Relaxed structures: amorphous Ge30Sb28S33Te9

A learned potential made each cell by melting and quenching, and DFT then relaxed it at 0 K.

A cell of the glass, with its volume free (30 Ge, 33 S, 28 Sb and 9 Te atoms), relaxed in r2SCAN+rVV10:
100
Lattice="14.057 0 0 0 14.057 0 0 0 14.057" pbc="T T T"
Sb 11.053 11.049 0.345
Sb 13.436 12.804 0.342
Ge 8.281 4.219 0.573
Sb 2.412 6.448 0.697
Sb 2.698 10.626 1.022
Sb 12.129 8.573 1.204
Ge 6.737 8.195 1.448
Ge 8.442 0.848 1.538
S 6.515 5.229 1.501
Ge 4.13 8.328 1.627
S 4.604 0.047 1.79
S 9.467 2.837 1.843
S 3.386 3.461 1.927
Te 6.982 11.007 2.017
Ge 2.559 1.271 2.265
Sb 0.267 9.941 2.463
Ge 6.312 1.183 2.74
Ge 5.476 3.56 2.662
Ge 9.559 11.098 2.667
S 11.75 0.253 2.851
S 11.95 5.489 2.862
Ge 9.942 6.776 2.957
Sb 1.07 7.283 3.161
Ge 9.662 13.524 3.177
S 0.003 2.772 3.622
S 6.919 8.022 3.824
Sb 3.392 10.91 3.888
Sb 3.64 8.083 4.271
S 0.679 13.35 4.274
S 9.077 5.199 4.418
Ge 5.934 11.6 4.465
Ge 12.661 4.292 4.599
Ge 12.382 12.904 4.57
S 5.308 4.601 4.656
Sb 9.794 9.271 4.67
Ge 7.063 5.989 4.8
Sb 6.242 0.115 5.231
Ge 0.586 1.375 5.29
Te 12.532 9.317 5.31
S 9.053 2.235 5.435
Ge 1.446 11.635 5.762
Sb 9.076 13.86 5.783
Ge 11.059 3.013 6.072
Sb 0.061 5.845 6.215
Te 2.907 1.74 6.271
Sb 6.135 9.731 6.479
Te 12.429 0.796 6.695
S 7.108 6.478 7.003
Sb 11.498 6.881 6.95
Sb 3.563 12.69 7.037
Ge 13.353 11.096 7.276
S 4.001 10.21 7.526
S 5.863 2.978 7.602
S 3.541 5.774 7.557
Ge 9.45 9.634 7.67
S 0.224 3.866 7.794
S 7.623 11 8.017
Ge 5.623 5.179 8.068
Te 10.566 4.382 8.219
S 10.996 11.312 8.294
S 0.341 9.443 8.513
Sb 2.614 3.764 8.855
Ge 12.782 7.976 9.069
S 5.984 13.867 9.104
Ge 6.22 1.959 9.577
S 8.442 2.199 9.802
Te 0.069 13.087 9.828
Sb 3.575 13.578 9.805
Ge 13.165 4.264 9.92
S 0.118 6.46 10.001
S 6.343 5.661 10.101
Te 9.146 7.542 10.245
Sb 9.884 12.573 10.207
Sb 11.92 0.637 10.413
Sb 6.576 8.999 10.502
S 0.762 2.657 10.712
Sb 3.014 7.784 10.653
S 3.812 11.33 10.791
S 4.673 2.612 11.026
S 2.81 5.349 11.084
Ge 11.405 8.562 11.065
Ge 11.313 10.902 11.732
Ge 5.035 4.868 11.9
Ge 9.026 2.357 11.959
S 7.428 10.724 12.007
Sb 13.969 11.29 11.953
Sb 10.877 4.424 12.069
S 4.966 8.171 12.244
S 5.955 13.852 12.573
Ge 1.176 3.286 12.91
Sb 12.971 7.176 12.888
Sb 5.211 11.556 12.852
S 7.218 3.203 12.97
Sb 1.453 8.514 13.009
Ge 11.867 0.532 13.132
Sb 9.22 14.044 13.159
Te 1.953 0.687 13.581
Ge 4.692 1.387 13.719
S 9.65 5.755 13.831
Te 12.55 2.999 13.915

A cell of the glass, with its volume free (30 Ge, 33 S, 28 Sb and 9 Te atoms), relaxed in r2SCAN+rVV10:
100
Lattice="13.9969 0 0 0 13.9969 0 0 0 13.9969" pbc="T T T"
Ge 8.166 9.79 0.001
Ge 11.467 2.34 0.081
S 2.884 2.751 0.403
S 0.105 5.427 0.513
S 3.501 13.034 0.462
S 3.581 6.059 0.729
Te 1.463 9.42 0.73
Ge 5.002 2.515 1.061
Sb 12.521 12.417 1.183
Sb 0.748 0.314 1.379
S 8.403 2.429 1.464
Sb 4.085 9.919 1.732
Ge 4.824 0.177 1.868
S 11.245 9.132 1.891
S 6.665 12.917 1.924
Ge 2.58 4.211 2.247
S 7.601 9.036 2.164
Ge 11.437 6.797 2.396
Ge 11.563 2.033 2.543
Ge 4.324 7.41 2.496
Sb 6.859 6.581 2.552
S 4.936 3.849 2.921
Sb 10.684 13.558 3.144
S 0.777 12.288 3.31
Sb 0.024 2.105 3.485
Ge 8.053 3.551 3.482
Ge 9.602 9.451 3.554
Sb 13.643 9.597 3.555
S 10.58 3.813 3.661
S 13.343 6.957 3.912
Ge 7.723 12.859 3.996
Te 3.561 0.647 4.15
S 3.136 6.46 4.104
S 9.665 7.077 4.117
S 2.003 9.626 4.741
Sb 5.3 11.653 4.993
Sb 12.946 13.844 5.007
Te 7.705 1.387 5.106
Sb 2.372 12.133 5.307
Te 5.803 8.891 5.387
S 12.176 10.214 5.438
Sb 5.026 2.997 5.862
Ge 11.099 3.539 5.928
Ge 3.195 7.923 5.937
Ge 12.684 6.711 6.099
S 13.072 4.517 6.384
S 11.407 1.432 6.455
S 2.608 3.913 6.483
Sb 10.142 7.505 6.512
Sb 8.998 4.871 6.984
Sb 1.077 1.973 7.221
Sb 5.745 5.516 7.338
S 10.284 12.162 7.309
Sb 13.756 10.507 7.41
Te 5.735 12.579 7.592
Te 0.205 7.762 7.889
S 2.833 0.699 8.356
Sb 2.987 5.559 8.395
Sb 9.088 0.059 8.516
Sb 6.46 10.003 8.508
Sb 5.687 2.995 8.726
Te 3.735 9.144 8.896
Ge 11.783 11.594 8.873
S 0.535 3.106 9.318
Sb 13.317 13.823 9.267
S 9.595 8.755 9.481
Ge 9.283 4.532 9.674
Ge 8.003 2.41 9.833
S 11.408 3.497 9.775
Ge 11.103 1.121 10.115
Ge 2.218 1.836 10.263
S 6.702 7.166 10.305
Sb 3.894 3.886 10.706
Ge 8.939 6.951 10.695
Te 0.158 10.213 10.667
S 6.712 11.234 10.675
Ge 8.629 12.403 10.664
S 12.058 6.64 10.78
Sb 10.55 10.511 11.032
S 3.248 12.438 10.986
Sb 2.853 9.941 11.465
Ge 12.348 4.617 11.698
S 1.547 6.984 11.732
Sb 1.095 13.732 11.675
S 4.998 1.193 11.918
Ge 7.177 1.74 12.063
Ge 13.366 8.02 12.191
Sb 5.194 6.848 12.263
Ge 10.627 0.629 12.549
Ge 0.687 4.07 12.596
Ge 5.012 12.906 12.635
S 11.948 12.793 12.779
Sb 8.304 13.533 13.074
Sb 5.532 9.597 13.212
S 10.701 4.28 13.262
Te 9.209 7.307 13.344
S 13.659 2.079 13.465
Ge 7.049 3.357 13.925
Ge 7.043 5.882 13.94
Ge 1.642 6.941 13.955

A cell of the glass, with its volume free (30 Ge, 33 S, 28 Sb and 9 Te atoms), relaxed in r2SCAN+rVV10:
100
Lattice="13.991 0 0 0 13.991 0 0 0 13.991" pbc="T T T"
S 4.154 6.965 0.103
Sb 6.553 7.515 0.317
S 9.357 10.389 0.426
Ge 8.36 0.193 0.651
Sb 7.519 4.814 0.834
Ge 12.617 6.391 0.8
S 2.793 2.166 0.949
Ge 5.159 2.222 1.293
Sb 0.294 8.401 1.385
S 6.15 11.366 1.485
Ge 8.303 11.931 1.614
Sb 12.358 0.265 1.848
Ge 13.161 2.861 1.786
Ge 2.337 0.032 1.907
S 1.632 5.726 2.272
Ge 3.761 6.368 2.281
Te 2.852 10.538 2.26
Te 12.217 10.201 2.389
S 8.205 1.532 2.455
S 11.151 3.655 2.507
S 9.151 6.813 2.496
S 4.45 0.11 3.131
Ge 1.274 3.334 3.212
Sb 11.418 6.004 3.224
Sb 5.496 4.527 3.27
Ge 5.081 11.834 3.507
Ge 3.952 8.458 3.606
Sb 10.237 0.88 3.71
S 1.206 0.928 3.846
Ge 7.401 6.531 4.034
Sb 9.485 12.06 4.027
Sb 6.538 9.047 4.133
Ge 13.669 10.272 4.555
Ge 3.423 3.32 4.696
S 0.451 8.156 4.669
Ge 3.23 0.765 5.134
S 13.68 3.93 5.091
Sb 1.629 12.03 5.219
S 7.337 12.684 5.153
S 9.15 3.569 5.256
Ge 10.148 9.092 5.489
Ge 2.579 7.826 5.576
S 12.338 0.186 5.837
Ge 8.47 5.549 6.008
S 6.024 1.825 6.214
S 12.119 10.304 6.354
Ge 13.12 2.207 6.475
Ge 1.117 5.459 6.474
Ge 7.735 0.4 6.593
S 3.08 4.247 6.722
Ge 2.646 10.052 6.69
Te 10.75 6.629 6.812
Sb 6.122 8.921 7.033
Ge 9.238 2.337 7.161
S 4.657 10.907 7.258
S 1.037 1.436 7.38
S 6.735 5.362 7.411
Sb 0.05 13.159 7.399
Te 8.59 10.353 7.501
Sb 13.389 8.551 7.765
Sb 6.814 3.014 8.263
Sb 11.491 3.176 8.338
S 1.267 9.963 8.559
S 7.061 13.701 8.7
S 10.765 12.994 8.985
Te 0.153 4.712 9.066
Sb 3.475 2.355 9.299
Sb 9.351 8.205 9.276
Sb 2.736 6.944 9.352
S 2.637 13.268 9.4
Ge 11.663 0.965 9.844
Ge 8.866 13.571 10.035
Sb 11.902 9.387 10.132
Te 4.319 4.91 10.391
Te 4.808 8.679 10.374
Te 8.116 5.316 10.61
S 9.61 1.594 10.736
Ge 1.256 2.904 10.702
Sb 12.272 6.568 10.9
Ge 1.063 12.515 10.971
Ge 4.411 13.032 10.968
S 8.208 9.094 11.329
S 4.227 1.441 11.534
Sb 13.683 0.941 11.648
Ge 6.768 7.417 11.632
Sb 1.057 6.907 11.741
S 8.095 12.424 11.745
Ge 6.502 2.027 12.066
Ge 10.008 11.159 12.292
S 11.524 12.878 12.64
Sb 0.72 9.557 12.709
Sb 9.632 4.634 12.834
S 2.795 12.595 12.772
Sb 1.983 4.344 12.95
Te 10.626 7.299 13.3
S 5.644 3.821 13.444
Sb 13.139 4.083 13.425
Sb 3.466 10.202 13.37
Sb 10.729 1.019 13.594
S 6.223 0.402 13.785

A cell of the glass, with its volume free (30 Ge, 33 S, 28 Sb and 9 Te atoms), relaxed in r2SCAN+rVV10:
100
Lattice="13.9615 0 0 0 13.9615 0 0 0 13.9615" pbc="T T T"
Sb 3.636 5.55 0.015
S 13.675 6.759 0.204
S 5.751 2.42 0.252
S 12.939 12.439 0.399
S 6.226 8.099 0.788
Ge 10.674 12.782 0.817
Te 10.243 9.147 1.017
S 12.778 2.471 1.085
S 1.797 11.539 1.443
Sb 3.747 3.021 1.519
Ge 1.533 6.443 1.48
Sb 7.523 10.08 1.505
Ge 13.546 10.515 1.694
Sb 7.711 2.373 1.796
Ge 4.909 13 2.094
Ge 1.421 13.772 2.082
S 8.069 5.509 2.157
S 2.199 8.481 2.31
Sb 7.6 13.456 2.258
S 11.443 5.878 2.506
Ge 6.722 7.182 2.759
S 4.911 10.845 2.926
Sb 13.477 1.575 3.232
S 1.114 5.05 3.186
S 3.326 0.143 3.305
Sb 10.76 0.832 3.671
S 4.756 6.668 3.677
Ge 9.644 5.432 3.78
S 7.834 8.771 3.841
Te 5.535 2.696 4.292
Ge 1.293 8.861 4.326
Sb 13.027 5.778 4.36
S 13.133 8.262 4.402
Te 11.221 11.288 4.38
S 1.356 11.084 4.644
Ge 9.972 3.166 4.732
Ge 5.484 10.618 5.153
Ge 4.587 8.22 5.349
Sb 7.764 13.534 5.399
Ge 9.021 6.891 5.782
S 7.107 5.54 5.921
Ge 13.442 11.416 5.878
Sb 7.745 2.403 6.026
S 2.441 7.92 5.991
Ge 9.952 9.71 6.203
Sb 4.015 4.11 6.331
S 4.141 12.155 6.257
S 13.664 13.657 6.291
Te 2.479 1.758 6.412
Sb 10.533 13.669 6.374
S 13.27 3.214 6.62
Ge 7.583 10.544 6.711
Ge 11.069 3.494 6.956
Sb 5.466 0.089 7.084
Ge 5.861 7.018 7.114
Ge 10.344 5.76 7.588
S 7.656 8.326 7.585
S 1.525 5.628 8.108
Sb 13.327 10.046 8.246
S 11.836 7.253 8.294
Sb 9.823 1.747 8.541
Te 10.664 11.017 8.539
Ge 0.219 3.85 8.593
Ge 13.793 13.903 8.599
Sb 5.62 3.456 8.694
Ge 1.562 1.822 8.825
Sb 4.213 10.297 8.819
S 8.659 5.419 9.072
S 0.804 11.905 9.126
Ge 5.26 6.032 9.341
Sb 7.072 10.568 9.473
Ge 6.155 13.059 9.492
Ge 2.834 6.232 9.92
S 12.544 4.221 10.021
S 3.968 12.485 10.012
Sb 11.501 0.068 10.212
Sb 2.17 8.789 10.292
Ge 12.745 6.55 10.35
Te 3.538 2.468 10.569
Sb 9.13 8.237 10.555
Te 7.288 0.775 11.123
Sb 9.505 4.392 11.149
Sb 6.519 7.104 11.538
Sb 12.793 9.65 11.537
Sb 1.921 4.591 11.849
S 10.678 6.561 11.805
Sb 13.829 12.318 11.94
S 12.213 1.664 11.972
S 7.362 4.925 12.263
Ge 10.24 9.887 12.514
S 9.892 12.244 12.536
Te 6.306 10.881 12.701
Sb 2.845 8.992 13.03
Ge 2.277 11.595 13.139
Ge 7.707 13.078 13.162
Sb 4.334 13.303 13.352
Ge 0.19 8.943 13.713
Te 2.076 1.236 13.825
S 9.288 2.498 13.764
Ge 11.166 1.201 13.956

A cell of the glass, with its volume free (30 Ge, 33 S, 28 Sb and 9 Te atoms), relaxed in r2SCAN+rVV10:
100
Lattice="13.996 0 0 0 13.996 0 0 0 13.996" pbc="T T T"
Sb 2.078 6.05 0.2
S 10.144 11.132 0.154
Sb 5.002 5.839 0.639
S 8.8 7.674 0.651
Sb 12.55 10.597 0.734
Ge 6.62 13.786 0.717
Ge 11.205 3.043 1.145
Ge 1.127 0.59 1.215
Sb 11.282 0.344 1.332
S 4.841 1.051 1.344
Te 2.248 10.147 1.252
Ge 11.208 7.106 1.422
Ge 7.563 3.208 1.519
S 5.477 8.118 1.629
Sb 1.569 3.157 1.752
S 6.388 11.797 1.758
S 8.148 0.95 2.1
S 9.516 4.173 2.103
Sb 13.053 4.404 2.449
Ge 7.722 8.295 2.609
S 11.76 8.784 2.937
S 2.433 6.913 3.231
Ge 3.793 8.77 3.25
S 4.327 3.739 3.516
Sb 1.001 13.472 3.635
Ge 12.466 0.366 3.786
Ge 6.55 3.74 3.769
Ge 7.361 6.122 4.033
Sb 8.971 11.082 4.201
Ge 7.249 1.344 4.381
Sb 4.339 11.445 4.434
Sb 1.403 2.293 4.55
Ge 3.546 5.498 4.675
S 0.436 10.327 4.668
Sb 12.571 2.846 4.853
Sb 10.64 8.882 5.173
S 9.227 2.066 5.281
Sb 13.958 7.026 5.344
Te 5.373 7.184 5.442
Te 4.283 0.227 5.63
S 8.974 6.041 5.617
Sb 6.669 10.302 5.731
Ge 11.714 12.942 5.719
Ge 12.617 10.605 6.035
S 9.503 12.67 6.046
Sb 2.308 10.596 6.386
Sb 1.689 4.857 6.456
S 1.942 7.392 6.813
Sb 1.867 13.513 7.005
S 6.477 3.839 7.051
S 12.41 6.289 7.185
Ge 8.338 2.347 7.332
S 12.359 0.341 7.359
Sb 6.306 0.364 7.573
Ge 7.953 5.472 7.565
Sb 7.176 11.721 8.174
Te 9.428 8.974 8.318
Sb 13.684 9.825 8.461
Ge 10.42 0.504 8.629
Sb 10.101 4.216 8.683
S 4.297 6.193 8.747
Ge 11.772 7.888 8.683
Te 2.352 2.431 8.787
Sb 6.828 7.629 8.752
Te 4.597 10.704 8.904
Ge 2.666 7.914 9.23
Ge 13.591 4.578 9.525
Sb 2.93 12.841 9.602
Sb 4.835 1.038 9.977
Sb 13.244 12.27 9.952
S 11.71 1.838 10.093
Te 10.467 12.024 10.167
S 1.044 6.481 10.257
Sb 4.432 4.481 10.487
S 8.643 3.525 10.574
S 7.32 0.206 10.654
Te 11.511 6.177 10.656
Ge 1.239 1.49 11.144
S 7.321 7.071 11.162
Ge 10.07 1.867 11.699
S 0.318 3.647 11.737
Ge 2.111 5.066 11.701
S 0.829 9.346 11.672
S 4.118 8.494 11.766
Te 7.283 10.676 11.963
Ge 5.293 6.541 12.056
S 3.187 2.012 12.443
Ge 7.86 13.176 12.529
Ge 8.914 4.881 12.588
Sb 0.314 11.595 12.576
S 4.286 12.698 12.698
Ge 10.362 13.166 12.699
S 11.118 3.622 12.948
Ge 9.563 9.202 12.872
Ge 2.258 8.501 13.164
S 7.278 3.251 13.302
S 12.351 8.35 13.764
Ge 3.254 0.298 13.911
S 13.329 0.318 13.859
Sb 5.101 10.665 13.942

A cell of the glass, with its volume free (30 Ge, 33 S, 28 Sb and 9 Te atoms), relaxed in r2SCAN+rVV10:
100
Lattice="13.9033 0 0 0 13.9033 0 0 0 13.9033" pbc="T T T"
S 8.149 0.486 0.231
Sb 0.575 0.801 0.195
S 0.814 9.356 0.206
Sb 9.72 5.561 0.427
Ge 10.461 0.822 0.51
Te 6.887 5.177 0.914
Ge 7.832 11.959 0.864
Ge 3.034 0.681 1.207
Ge 3.649 12.11 1.221
Sb 4.153 7.443 1.291
Sb 12.825 7.827 1.319
Te 1.024 5.892 1.603
Ge 2.666 9.707 1.647
Sb 7.295 2.171 2.04
Sb 6.879 8.001 2.005
S 10.431 10.85 1.975
S 13.564 12.25 1.988
Te 10.154 2.813 2.204
Ge 11.438 12.933 2.157
S 3.47 1.857 3.04
S 13.808 2.275 3.043
S 5.06 12.461 2.993
Ge 13.804 4.43 3.546
S 11.785 5.34 3.588
S 1.59 9.821 3.587
Sb 3.659 6.014 3.744
Sb 6.046 10.305 3.673
S 8.085 0.277 3.843
S 10.096 7.936 3.883
Ge 10.301 10.213 4.131
S 11.525 13.625 4.264
Ge 12.523 7.493 4.397
S 1.543 13.158 4.45
Ge 1.688 1.618 4.555
Ge 9.999 1.362 4.845
Sb 6.235 6.874 4.808
S 12.299 10.402 5.121
Te 5.764 3.167 5.162
Sb 2.297 8.088 5.173
Sb 8.184 11.329 5.339
Sb 6.01 0.336 5.395
S 0.894 4.832 5.493
Ge 9.613 6.925 6.077
Sb 4.864 9.1 6.059
Ge 10.086 4.034 6.252
Ge 1.846 12.886 6.612
S 12.977 1.807 6.744
Ge 7.728 3.524 6.915
S 11.782 7.291 6.886
S 9.684 0.05 6.997
Te 8.284 9.1 7.094
Ge 13.126 4.306 7.175
Ge 11.879 9.59 7.237
S 4.106 13.096 7.218
S 2.006 10.727 7.28
Sb 2.57 3.066 7.543
S 12.631 12.537 7.658
Ge 0.933 0.966 7.768
Sb 7.59 1.047 7.838
Sb 4.688 5.969 8.022
Ge 0.276 9.631 8.259
Ge 11.515 0.767 8.439
Ge 10.015 10.849 8.491
S 10.316 3.399 8.589
S 1.236 7.604 8.554
S 0.844 4.224 8.872
Ge 6.978 4.809 8.888
S 8.61 6.406 9.257
Sb 5.652 8.322 9.264
S 7.177 11.406 9.646
Te 4.222 2.073 9.656
Sb 3.615 13.232 9.676
Ge 13.207 12.467 9.779
S 0.485 0.482 9.949
Ge 10.16 5.048 10.173
S 10.057 9.326 10.247
S 0.179 10.493 10.37
Sb 8.045 0.859 10.732
Ge 6.057 12.937 10.83
Te 3.609 9.43 10.942
Sb 12.586 5.911 10.997
Sb 1.495 7.404 11.016
S 11.385 12.685 10.994
Sb 3.666 5.391 11.211
Sb 6.847 3.44 11.319
Ge 7.993 9.909 11.373
Sb 11.217 1.975 12.003
Sb 5.44 7.517 12.106
Ge 11.25 10.598 12.131
Sb 1.347 2.8 12.157
Ge 9.338 3.901 12.206
Ge 11.76 7.924 12.702
S 9.068 11.631 12.77
S 1.25 12.666 12.814
S 9.52 7.691 13.103
Sb 12.862 4.05 13.198
Te 5.548 11.634 13.188
Te 4.828 1.674 13.484
Ge 13.466 11.377 13.758
Sb 3.255 4.114 13.875
